Relaxed structures: Hf2Ga2Al

Films of Hf2Ga2Al with (100) faces were cut to different thicknesses. Each has the bulk's composition, and bare surfaces. Indices refer to the conventional cell of the ordered crystal (Fdd2). The in-plane lattice was held at the bulk's, and all atoms relaxed.

The (100) surface of Hf2Ga2Al (Fdd2), 4.7 Å film, relaxed in r2SCAN:
10
Lattice="5.3796 0 0 -2.6898 6.9513 0 0 0 16.6699" pbc="T T F"
Ga 1.392 5.347 6.451
Hf -1.35 6.11 6.742
Al 3.084 3.464 7.139
Ga 1.257 1.769 7.561
Hf 4.07 0.688 8.02
Hf 0.036 4.164 8.65
Ga 2.602 5.244 9.109
Al -0.95 6.94 9.531
Hf 2.685 2.634 9.927
Ga 0.047 1.872 10.219

The (100) surface of Hf2Ga2Al (Fdd2), 4.7 Å film, relaxed in PBEsol:
10
Lattice="5.3627 0 0 -2.6814 6.8949 0 0 0 16.6699" pbc="T T F"
Ga 1.381 5.284 6.459
Hf -1.345 6.068 6.773
Al 3.114 3.419 7.122
Ga 1.232 1.778 7.56
Hf 4.046 0.688 7.999
Hf 0.023 4.135 8.671
Ga 2.572 5.226 9.11
Al -0.908 6.866 9.548
Hf 2.677 2.621 9.897
Ga 0.04 1.837 10.21

The (100) surface of Hf2Ga2Al (Fdd2), 7.0 Å film, relaxed in r2SCAN:
15
Lattice="5.3796 0 0 -2.6898 6.9513 0 0 0 18.9972" pbc="T T F"
Ga 1.399 5.287 6.412
Hf -1.335 6.106 6.659
Al 3.132 3.396 7.157
Ga 1.278 1.766 7.582
Hf 4.045 0.657 7.921
Hf -0.008 4.216 8.776
Ga 2.616 5.238 8.87
Al 1.764 0 9.499
Ga -0.074 1.713 10.127
Hf 2.682 2.735 10.221
Hf 1.355 6.294 11.076
Ga -1.412 5.185 11.416
Al 0.442 3.555 11.84
Hf 1.354 0.846 12.338
Ga 4.088 1.664 12.585

The (100) surface of Hf2Ga2Al (Fdd2), 7.0 Å film, relaxed in PBEsol:
15
Lattice="5.3627 0 0 -2.6814 6.8949 0 0 0 18.9972" pbc="T T F"
Ga 1.389 5.199 6.43
Hf -1.335 6.076 6.688
Al 3.206 3.335 7.115
Ga 1.243 1.803 7.578
Hf 4.021 0.617 7.943
Hf -0.022 4.203 8.812
Ga 2.601 5.167 8.865
Al 1.733 0 9.499
Ga -0.08 1.728 10.132
Hf 2.66 2.692 10.185
Hf 1.34 6.278 11.054
Ga -1.439 5.092 11.419
Al 0.524 3.56 11.882
Hf 1.347 0.819 12.309
Ga 4.071 1.696 12.567

The (100) surface of Hf2Ga2Al (Fdd2), 9.3 Å film, relaxed in r2SCAN:
20
Lattice="5.3796 0 0 -2.6898 6.9513 0 0 0 21.3244" pbc="T T F"
Ga 1.403 5.329 6.424
Hf -1.304 6.115 6.661
Al 3.111 3.434 7.138
Ga 1.264 1.778 7.559
Hf 4.043 0.728 7.922
Hf -0.011 4.169 8.737
Ga 2.583 5.281 8.858
Al 1.815 0.017 9.47
Hf 2.688 2.758 10.146
Ga -0.028 1.671 10.165
Ga -1.373 5.147 11.159
Hf 1.343 6.233 11.178
Al 0.47 3.493 11.855
Ga 3.927 1.806 12.466
Hf 1.333 0.694 12.587
Hf 2.699 4.204 13.403
Ga -0.081 5.254 13.765
Al 1.766 6.91 14.186
Hf 0.041 2.639 14.663
Ga 2.747 1.853 14.9

The (100) surface of Hf2Ga2Al (Fdd2), 9.3 Å film, relaxed in PBEsol:
20
Lattice="5.3627 0 0 -2.6814 6.8949 0 0 0 21.3244" pbc="T T F"
Ga 1.393 5.253 6.446
Hf -1.3 6.084 6.692
Al 3.162 3.388 7.119
Ga 1.238 1.804 7.569
Hf 4.022 0.705 7.928
Hf -0.018 4.152 8.768
Ga 2.572 5.234 8.864
Al 1.819 0.022 9.477
Hf 2.671 2.733 10.14
Ga -0.046 1.652 10.157
Ga -1.387 5.1 11.167
Hf 1.33 6.18 11.184
Al 0.479 3.469 11.847
Ga 3.913 1.787 12.461
Hf 1.322 0.705 12.557
Hf 2.682 4.152 13.397
Ga -0.103 5.251 13.756
Al 1.822 6.836 14.206
Hf 0.041 2.636 14.633
Ga 2.734 1.806 14.878

The (100) surface of Hf2Ga2Al (Fdd2), 11.6 Å film, relaxed in r2SCAN:
25
Lattice="5.3796 0 0 -2.6898 6.9513 0 0 0 23.6516" pbc="T T F"
Ga 1.398 5.287 6.411
Hf -1.317 6.084 6.644
Al 3.117 3.394 7.137
Ga 1.268 1.743 7.544
Hf 4.049 0.678 7.93
Hf 0.001 4.159 8.733
Ga 2.589 5.231 8.853
Al -0.898 6.93 9.458
Ga -0.032 1.673 10.148
Hf 2.687 2.706 10.151
Hf 1.347 6.26 11.142
Ga -1.4 5.108 11.156
Al 0.514 3.476 11.826
Hf 1.347 0.691 12.509
Ga 3.979 1.843 12.496
Hf 2.687 4.245 13.501
Ga -0.032 5.278 13.503
Al 4.482 0.022 14.194
Ga 2.589 1.72 14.799
Hf 0.001 2.793 14.918
Hf -1.33 6.273 15.722
Ga 1.268 5.209 16.107
Al 3.117 3.557 16.514
Hf 4.062 0.868 17.007
Ga 1.398 1.664 17.241

The (100) surface of Hf2Ga2Al (Fdd2), 11.6 Å film, relaxed in PBEsol:
25
Lattice="5.3627 0 0 -2.6814 6.8949 0 0 0 23.6516" pbc="T T F"
Ga 1.389 5.206 6.441
Hf -1.313 6.043 6.679
Al 3.174 3.339 7.121
Ga 1.241 1.761 7.557
Hf 4.029 0.648 7.944
Hf -0.008 4.133 8.77
Ga 2.577 5.176 8.862
Al -0.889 6.869 9.469
Hf 2.672 2.672 10.132
Ga -0.045 1.65 10.154
Hf 1.334 6.209 11.15
Ga -1.413 5.043 11.169
Al 0.55 3.447 11.826
Hf 1.334 0.686 12.502
Ga 3.95 1.852 12.483
Hf 2.672 4.223 13.519
Ga -0.045 5.245 13.498
Al 4.473 0.026 14.182
Ga 2.577 1.719 14.79
Hf -0.008 2.761 14.881
Hf -1.334 6.247 15.707
Ga 1.241 5.134 16.095
Al 3.174 3.556 16.53
Hf 4.05 0.852 16.973
Ga 1.389 1.688 17.21
